Relaxed surfaces of MgPdZn2 (I4/mmm)

Miller indices refer to the conventional cell with roughly a = 3.9 Å, c = 8.0 Å. A slab's termination, or an adsorbate's site, needn't be the most stable one. Unless it was free, the lattice is the bulk crystal's, which may come from another functional.

A (112) slab (4 Mg, 4 Pd and 8 Zn atoms), relaxed in RPBE:
16
Lattice="5.0222 0 0 0 5.4998 0 0 0 21.2231" pbc="T T F"
Mg 5.01 0 6.857
Zn 2.482 1.43 7.097
Zn 2.482 4.07 7.097
Pd 4.952 2.75 7.377
Pd 3.57 0 9.336
Zn 0.957 1.338 9.419
Zn 0.957 4.162 9.419
Mg 3.422 2.75 9.584
Mg 2.105 0 11.64
Zn 4.57 1.412 11.804
Zn 4.57 4.088 11.804
Pd 1.957 2.75 11.887
Pd 0.575 0 13.847
Zn 3.045 1.32 14.126
Zn 3.045 4.18 14.126
Mg 0.517 2.75 14.366

A (112) slab with H added as an adsorbate (1 H, 4 Mg, 4 Pd and 8 Zn atoms), relaxed in RPBE with the first 8 atoms held:
17
Lattice="5.0222 0 0 0 5.4998 0 0 0 21.2231" pbc="T T F"
Mg 5.01 0 5.607
Zn 2.482 1.43 5.847
Zn 2.482 4.07 5.847
Pd 4.952 2.75 6.127
Pd 3.57 0 8.086
Zn 0.957 1.338 8.169
Zn 0.957 4.162 8.169
Mg 3.422 2.75 8.334
Mg 2.13 0 10.366
Zn 4.583 1.422 10.552
Zn 4.583 4.078 10.552
Pd 1.997 2.75 10.681
Pd 0.646 0 12.559
Zn 3.059 1.278 12.87
Zn 3.059 4.222 12.87
Mg 0.541 2.75 13.047
H 3.673 2.75 13.82

A (112) slab with H added as an adsorbate (1 H, 4 Mg, 4 Pd and 8 Zn atoms), relaxed in RPBE with the first 8 atoms held:
17
Lattice="5.0222 0 0 0 5.4998 0 0 0 21.2231" pbc="T T F"
Mg 5.01 0 5.607
Zn 2.482 1.43 5.847
Zn 2.482 4.07 5.847
Pd 4.952 2.75 6.127
Pd 3.57 0 8.086
Zn 0.957 1.338 8.169
Zn 0.957 4.162 8.169
Mg 3.422 2.75 8.334
Mg 2.121 5.489 10.394
Zn 4.608 1.414 10.539
Zn 4.59 4.09 10.582
Pd 1.972 2.735 10.675
Pd 0.61 0.136 12.674
Zn 3.163 1.495 12.822
Zn 3.134 4.271 12.888
Mg 0.588 2.886 13.148
H 1.534 4.708 13.846

A (112) slab with H added as an adsorbate (1 H, 4 Mg, 4 Pd and 8 Zn atoms), relaxed in RPBE with the first 8 atoms held:
17
Lattice="5.0222 0 0 0 5.4998 0 0 0 21.2231" pbc="T T F"
Mg 5.01 0 5.607
Zn 2.482 1.43 5.847
Zn 2.482 4.07 5.847
Pd 4.952 2.75 6.127
Pd 3.57 0 8.086
Zn 0.957 1.338 8.169
Zn 0.957 4.162 8.169
Mg 3.422 2.75 8.334
Mg 2.115 0.094 10.389
Zn 4.569 4.154 10.494
Zn 4.599 1.487 10.618
Pd 1.989 2.876 10.669
Pd 0.582 5.433 12.655
Zn 2.982 1.313 12.842
Zn 3.004 4.173 12.884
Mg 0.531 2.666 13.105
H 4.628 4.36 13.753

A (112) slab with H added as an adsorbate (1 H, 4 Mg, 4 Pd and 8 Zn atoms), relaxed in RPBE with the first 8 atoms held:
17
Lattice="5.0222 0 0 0 5.4998 0 0 0 21.2231" pbc="T T F"
Mg 5.01 0 5.607
Zn 2.482 1.43 5.847
Zn 2.482 4.07 5.847
Pd 4.952 2.75 6.127
Pd 3.57 0 8.086
Zn 0.957 1.338 8.169
Zn 0.957 4.162 8.169
Mg 3.422 2.75 8.334
Mg 2.126 0 10.383
Zn 4.597 1.414 10.562
Zn 4.597 4.086 10.562
Pd 1.988 2.75 10.72
Pd 0.615 0 12.644
Zn 3.135 1.364 12.887
Zn 3.135 4.136 12.887
Mg 0.549 2.75 13.131
H 1.92 0 13.778

A (112) slab with CO added as an adsorbate (1 C, 4 Mg, 1 O, 4 Pd and 8 Zn atoms), relaxed in RPBE with the first 8 atoms held:
18
Lattice="5.0222 0 0 0 5.4998 0 0 0 21.2231" pbc="T T F"
Mg 5.01 0 5.607
Zn 2.482 1.43 5.847
Zn 2.482 4.07 5.847
Pd 4.952 2.75 6.127
Pd 3.57 0 8.086
Zn 0.957 1.338 8.169
Zn 0.957 4.162 8.169
Mg 3.422 2.75 8.334
Mg 2.076 0.001 10.412
Zn 4.569 1.385 10.536
Zn 4.569 4.116 10.535
Pd 1.929 2.751 10.57
Pd 0.497 0.002 12.822
Zn 3.034 1.388 12.764
Zn 3.034 4.116 12.763
Mg 0.504 2.75 13.005
C 0.576 5.496 14.765
O 0.635 5.493 15.923

A (112) slab with CO added as an adsorbate (1 C, 4 Mg, 1 O, 4 Pd and 8 Zn atoms), relaxed in RPBE with the first 8 atoms held:
18
Lattice="5.0222 0 0 0 5.4998 0 0 0 21.2231" pbc="T T F"
Mg 5.01 0 5.607
Zn 2.482 1.43 5.847
Zn 2.482 4.07 5.847
Pd 4.952 2.75 6.127
Pd 3.57 0 8.086
Zn 0.957 1.338 8.169
Zn 0.957 4.162 8.169
Mg 3.422 2.75 8.334
Mg 2.15 0 10.388
Zn 4.608 1.429 10.568
Zn 4.608 4.072 10.568
Pd 1.981 2.75 10.711
Pd 0.616 0 12.573
Zn 3.115 1.312 12.872
Zn 3.115 4.188 12.872
Mg 0.593 2.75 13.242
C 1.102 2.761 15.499
O 1.323 2.771 16.623
